Relaxed structures: Pm-3m NiAl(111) on Fd-3m Ge(111)

1 cell of NiAl(111) on 1 of Ge(111), with [01-1] along [10-1]; the film is strained by −1.0% and −1.0% in the plane and +0.6% along its normal. The learned potential PET-MAD placed the film on the substrate, for up to three pairs of terminations. DFT then relaxed up to 6 Å on each side of the interface, with the rest of the substrate held and the rest of the film rigid, and the same atoms of each slab alone.

The interface (7 Al, 14 Ge, 1 H and 7 Ni atoms), relaxed in r2SCAN+rVV10:
29
Lattice="4.0008 0 0 -2.0004 3.4648 0 0 0 48" pbc="T T F"
H 2.011 1.156 7.024
Ge 2.009 1.157 8.566
Ge 0.008 2.312 9.345
Ge 0.007 2.311 11.79
Ge 0.007 0.001 12.612
Ge 0 0 15.061
Ge 2 1.155 15.878
Ge 2 1.155 18.328
Ge 0 2.31 19.145
Ge 0 2.31 21.595
Ge 0 0 22.411
Ge -0.002 0.044 24.871
Ge 1.996 1.204 25.685
Ge 1.989 0.985 28.1
Ge -0.013 2.253 29.21
Ni 1.99 1.455 30.372
Al -0.009 0.241 31.187
Ni -0.009 2.563 31.752
Al 1.992 1.389 32.784
Ni -0.004 0.233 33.629
Al -0.008 2.543 34.387
Ni 1.99 1.389 35.233
Al -0.011 0.235 36.075
Ni -0.011 2.545 36.912
Al 1.99 1.391 37.73
Ni -0.011 0.234 38.535
Al -0.012 2.544 39.46
Ni 1.989 1.39 40.162
Al -0.012 0.233 40.987

The strained slab of Pm-3m NiAl(111) alone (7 Al and 7 Ni atoms), relaxed in r2SCAN+rVV10:
14
Lattice="4.0008 0 0 -2.0004 3.4648 0 0 0 24" pbc="T T F"
Ni 1.99 1.393 6.77
Al -0.01 0.238 7.286
Ni -0.01 2.548 8.123
Al 1.993 1.391 9.042
Ni -0.006 0.236 9.818
Al -0.007 2.546 10.649
Ni 1.992 1.392 11.481
Al -0.008 0.237 12.309
Ni -0.008 2.547 13.147
Al 1.992 1.393 13.965
Ni -0.008 0.236 14.769
Al -0.009 2.546 15.695
Ni 1.992 1.392 16.397
Al -0.009 0.235 17.221

The interface (7 Al, 14 Ge, 1 H and 7 Ni atoms), relaxed in r2SCAN+rVV10:
29
Lattice="4.0008 0 0 -2.0004 3.4648 0 0 0 48" pbc="T T F"
H 2.011 1.156 6.894
Ge 2.009 1.157 8.436
Ge 0.008 2.312 9.215
Ge 0.007 2.311 11.66
Ge 0.007 0.001 12.482
Ge 0 0 14.931
Ge 2 1.155 15.748
Ge 2 1.155 18.198
Ge 0 2.31 19.015
Ge 0 2.31 21.465
Ge 0 0 22.281
Ge 3.999 0.002 24.729
Ge 1.996 1.158 25.538
Ge 1.996 1.159 27.993
Ge -0.011 2.318 29.049
Al 1.989 1.165 30.763
Ni -0.01 2.319 31.409
Al 3.99 0.01 32.33
Ni 1.989 1.165 33.124
Al -0.009 2.319 33.971
Ni 3.995 0.007 34.806
Al 1.992 1.164 35.63
Ni -0.011 2.321 36.462
Al 3.988 0.01 37.312
Ni 1.987 1.164 38.112
Al -0.013 2.32 38.911
Ni 3.99 0.01 39.811
Al 1.989 1.165 40.656
Ni -0.011 2.319 41.181

The strained slab of Pm-3m NiAl(111) alone (7 Al and 7 Ni atoms), relaxed in r2SCAN+rVV10:
14
Lattice="4.0008 0 0 -2.0004 3.4648 0 0 0 24" pbc="T T F"
Al 1.99 1.168 6.76
Ni -0.009 2.322 7.617
Al 3.992 0.012 8.282
Ni 1.99 1.167 9.195
Al -0.008 2.321 10.03
Ni -0.005 0.009 10.828
Al 1.996 1.163 11.678
Ni -0.004 2.318 12.502
Al 3.995 0.008 13.352
Ni 1.994 1.162 14.151
Al -0.006 2.317 14.951
Ni -0.004 0.008 15.851
Al 1.996 1.163 16.696
Ni -0.004 2.317 17.221
